Relaxed structures: I41md NbAs(001) on Fd-3m YIr2(100)

5 cells of NbAs(001) on 2 of YIr2(100), with [120] along [001]; the film is strained by −2.7% and −2.7% in the plane and +3.0% along its normal. The learned potential PET-MAD placed the film on the substrate, for up to three pairs of terminations. DFT then relaxed up to 6 Å on each side of the interface, with the rest of the substrate held and the rest of the film rigid, and the same atoms of each slab alone.

The interface (20 As, 28 Ir, 20 Nb and 14 Y atoms), relaxed in r2SCAN+rVV10:
82
Lattice="5.3129 5.3129 0 -5.3129 5.3129 0 0 0 38.4" pbc="T T F"
Y -0.001 2.655 7.192
Y -0.001 7.968 7.192
Ir -2.652 4.071 8.038
Ir 2.661 4.071 8.038
Ir -2.654 6.548 8.04
Ir 2.659 6.548 8.04
Y -0.003 5.31 9.094
Y 5.31 5.31 9.094
Ir 1.326 2.654 9.847
Ir 1.326 7.967 9.847
Ir -1.34 2.655 9.864
Ir -1.34 7.968 9.864
Y -2.658 5.313 10.879
Y 2.655 5.312 10.879
Ir 0 1.332 11.771
Ir 0.001 3.974 11.774
Ir 0 6.645 11.771
Ir 0.001 9.286 11.774
Y -2.656 2.657 12.728
Y 2.656 2.656 12.728
Ir -3.985 5.313 13.667
Ir -1.328 5.313 13.667
Ir 1.328 5.313 13.667
Ir 3.985 5.313 13.667
Y -0.001 2.659 14.596
Y -0.003 7.967 14.647
Ir -2.611 3.974 15.491
Ir 2.587 3.969 15.539
Ir -2.706 6.65 15.493
Ir 2.721 6.656 15.539
Y 0.062 0.09 16.468
Y -0.073 5.226 16.479
Ir -1.384 7.874 17.368
Ir 1.37 8.059 17.36
Ir 1.375 2.584 17.567
Ir -1.396 2.74 17.575
Y 2.648 5.308 18.22
Y -2.665 5.317 18.663
Ir 0.106 6.577 19.006
Ir -0.11 9.37 18.983
Ir -0.186 1.309 19.419
Ir 0.166 4.002 19.431
Nb 1.489 2.21 21.184
Nb -1.553 3.096 21.169
Nb 2.616 5.316 21.289
Nb -0.531 6.369 21.326
Nb 0.46 9.572 21.319
As -2.691 5.307 22.145
As -0.571 1.06 22.319
As 0.495 4.25 22.319
As 1.599 7.449 22.266
As -1.668 8.495 22.264
Nb -1.122 4.768 24.235
Nb -4.264 5.854 24.234
Nb 2.098 3.716 24.269
Nb 3.142 6.908 24.27
Nb -0.036 7.968 24.253
As -0.036 2.655 25.297
As -3.237 3.725 25.292
As 4.233 4.783 25.291
As 1.007 5.84 25.291
As -2.149 6.899 25.292
Nb -0.568 1.061 27.279
Nb 0.495 4.249 27.279
Nb -2.693 5.312 27.279
Nb 1.558 7.437 27.279
Nb -1.63 8.499 27.279
As 1.557 2.123 28.303
As -1.63 3.185 28.303
As 2.62 5.311 28.303
As -0.568 6.373 28.303
As 0.495 9.561 28.303
Nb -0.036 2.65 30.302
Nb -3.224 3.712 30.302
Nb 4.214 4.775 30.302
Nb 1.027 5.837 30.302
Nb -2.161 6.9 30.302
As 2.087 3.712 31.3
As -1.101 4.775 31.3
As -4.289 5.837 31.3
As 3.15 6.9 31.3
As -0.038 7.963 31.3

The strained slab of I41md NbAs(001) alone (20 As and 20 Nb atoms), relaxed in r2SCAN+rVV10:
40
Lattice="5.3129 5.3129 0 -5.3129 5.3129 0 0 0 23.04" pbc="T T F"
Nb 1.533 2.122 6.495
Nb -1.655 3.184 6.495
Nb 2.595 5.309 6.495
Nb -0.593 6.372 6.495
Nb 0.47 9.56 6.495
As -0.593 1.059 7.423
As 0.47 4.247 7.423
As -2.718 5.31 7.423
As 1.532 7.435 7.423
As -1.655 8.497 7.423
Nb 2.064 3.716 9.408
Nb -1.124 4.778 9.408
Nb -4.312 5.841 9.408
Nb 3.126 6.903 9.408
Nb -0.061 7.966 9.408
As -0.061 2.653 10.448
As -3.249 3.716 10.448
As 4.189 4.778 10.448
As 1.001 5.841 10.448
As -2.187 6.903 10.448
Nb -0.593 1.059 12.426
Nb 0.47 4.247 12.426
Nb -2.718 5.31 12.426
Nb 1.533 7.435 12.426
Nb -1.655 8.497 12.426
As 1.532 2.121 13.451
As -1.655 3.183 13.451
As 2.595 5.309 13.451
As -0.593 6.371 13.451
As 0.47 9.559 13.451
Nb -0.061 2.648 15.449
Nb -3.249 3.71 15.449
Nb 4.189 4.773 15.449
Nb 1.002 5.835 15.449
Nb -2.186 6.898 15.449
As 2.062 3.71 16.447
As -1.126 4.773 16.447
As -4.314 5.835 16.447
As 3.124 6.898 16.447
As -0.063 7.961 16.447

The interface (20 As, 28 Ir, 20 Nb and 14 Y atoms), relaxed in r2SCAN+rVV10:
82
Lattice="5.3129 5.3129 0 -5.3129 5.3129 0 0 0 38.4" pbc="T T F"
Ir -2.65 6.319 7.154
Ir 2.663 6.319 7.154
Y 0.003 5.204 7.707
Y 0.003 10.517 7.707
Ir -1.358 2.605 8.707
Ir 1.366 2.599 8.707
Ir -1.358 7.918 8.707
Ir 1.366 7.913 8.707
Y -2.651 5.206 9.637
Y 2.662 5.206 9.637
Ir 0.003 1.313 10.523
Ir 0.006 3.998 10.509
Ir 0.003 6.626 10.523
Ir 0.006 9.311 10.509
Y -2.654 7.932 11.489
Y 2.659 7.932 11.489
Ir -3.985 5.313 12.434
Ir -1.328 5.313 12.434
Ir 1.328 5.313 12.434
Ir 3.985 5.313 12.434
Y 0 2.657 13.373
Y 0 7.969 13.373
Ir -2.696 3.972 14.301
Ir 2.691 3.969 14.324
Ir -2.698 6.631 14.339
Ir 2.689 6.632 14.323
Y 0.003 5.317 15.205
Y -0.004 10.606 15.204
Ir 1.311 2.725 16.213
Ir -1.317 2.756 16.183
Ir -1.286 7.913 16.188
Ir 1.306 7.906 16.165
Y -2.64 5.278 17.074
Y 2.62 5.309 17.075
Ir -0.069 1.234 17.849
Ir 0.066 9.187 18.094
Ir 0.124 6.469 18.28
Ir -0.02 3.897 18.353
Y -2.5 7.941 18.799
Y 2.561 7.95 18.881
Ir -3.909 5.489 19.746
Ir 3.876 5.267 19.773
Nb -0.172 2.311 20.345
Nb 1.354 5.542 20.686
Nb -1.684 4.865 21.033
Nb 0.259 8.808 21.061
Nb 2.526 2.552 21.573
As 2.637 7.815 21.892
As 3.646 4.806 22.172
As -3.946 5.66 22.208
As -0.532 6.75 22.224
As 0.408 3.765 22.303
Nb -3.283 4.092 24.069
Nb 3.083 6.323 24.122
Nb -1.169 8.39 24.146
Nb 0.978 2.044 24.17
Nb -0.111 5.234 24.255
As -1.173 3.083 25.209
As 2.05 4.176 25.219
As -2.255 6.26 25.211
As 0.97 7.359 25.209
As -0.097 10.52 25.184
Nb 0.43 3.624 27.2
Nb 3.618 4.686 27.2
Nb -3.821 5.749 27.2
Nb -0.633 6.812 27.2
Nb 2.555 7.874 27.2
As -0.634 1.498 28.224
As 2.554 2.561 28.224
As -1.696 4.686 28.224
As 1.491 5.749 28.224
As 0.429 8.937 28.224
Nb -1.17 3.093 30.223
Nb 2.018 4.155 30.223
Nb 5.206 5.218 30.223
Nb -2.232 6.281 30.223
Nb 0.956 7.343 30.223
As 0.956 2.028 31.221
As -3.295 4.153 31.221
As -0.107 5.216 31.221
As 3.081 6.278 31.221
As -1.17 8.403 31.221

The interface (20 As, 28 Ir, 20 Nb and 14 Y atoms), relaxed in r2SCAN+rVV10:
82
Lattice="5.3129 5.3129 0 -5.3129 5.3129 0 0 0 38.4" pbc="T T F"
Ir -2.656 4.032 7.381
Ir 2.657 4.032 7.381
Ir -2.658 6.582 7.375
Ir 2.655 6.582 7.375
Y -0.002 0.003 7.961
Y -0.002 5.316 7.961
Ir -1.291 2.658 9.096
Ir 1.286 2.655 9.089
Ir -1.291 7.97 9.096
Ir 1.286 7.968 9.089
Y -2.656 5.315 9.981
Y 2.657 5.315 9.981
Ir 0.001 1.296 10.949
Ir 0.001 6.608 10.949
Ir 0.002 4.014 10.95
Ir 0.002 9.327 10.95
Y -2.657 2.657 11.888
Y 2.656 2.657 11.888
Ir -3.985 5.313 12.854
Ir -1.328 5.313 12.854
Ir 1.328 5.313 12.854
Ir 3.985 5.313 12.854
Y 0 2.657 13.793
Y 0 7.969 13.793
Ir -2.642 3.963 14.705
Ir -2.669 6.665 14.705
Ir 2.643 3.984 14.769
Ir 2.669 6.642 14.766
Y 0.079 5.322 15.623
Y 5.229 5.306 15.617
Ir -1.297 2.659 16.614
Ir 1.293 2.658 16.616
Ir -1.297 7.877 16.633
Ir 1.295 8.058 16.622
Y -2.66 5.315 17.236
Y 2.65 5.317 17.663
Ir -0.096 9.354 18.542
Ir 0.011 1.268 18.599
Ir -0.025 4.045 18.608
Ir 0.101 6.595 18.576
Y -2.581 3.017 19.068
Y -2.744 7.624 19.073
Nb -4.446 4.87 20.848
Nb -0.02 2.64 20.934
Nb -0.925 5.723 20.851
Nb 3.232 3.869 21.244
Nb 2.017 6.695 21.19
As -2.244 3.668 21.956
As -3.13 6.904 21.965
As -0.02 7.947 22.055
As 0.973 4.662 22.174
As 4.278 5.931 22.162
Nb -2.685 5.29 23.994
Nb -1.639 2.139 24.072
Nb 1.582 3.133 24.076
Nb 0.515 6.366 24.069
Nb -0.575 9.533 24.064
As 0.508 1.031 25.095
As -0.566 4.239 25.097
As 2.628 5.293 25.111
As -1.613 7.388 25.097
As 1.555 8.508 25.096
Nb -2.154 3.699 27.085
Nb 1.033 4.761 27.085
Nb 4.221 5.824 27.085
Nb -3.217 6.887 27.085
Nb -0.029 7.949 27.085
As -0.03 2.636 28.11
As 3.158 3.699 28.11
As -4.28 4.761 28.11
As -1.093 5.824 28.11
As 2.095 6.887 28.11
Nb 0.497 1.043 30.109
Nb -0.566 4.231 30.109
Nb 2.622 5.293 30.109
Nb -1.629 7.418 30.109
Nb 1.559 8.481 30.109
As -1.629 2.103 31.106
As 1.559 3.166 31.106
As -2.691 5.291 31.106
As 0.497 6.353 31.106
As -0.566 9.541 31.106
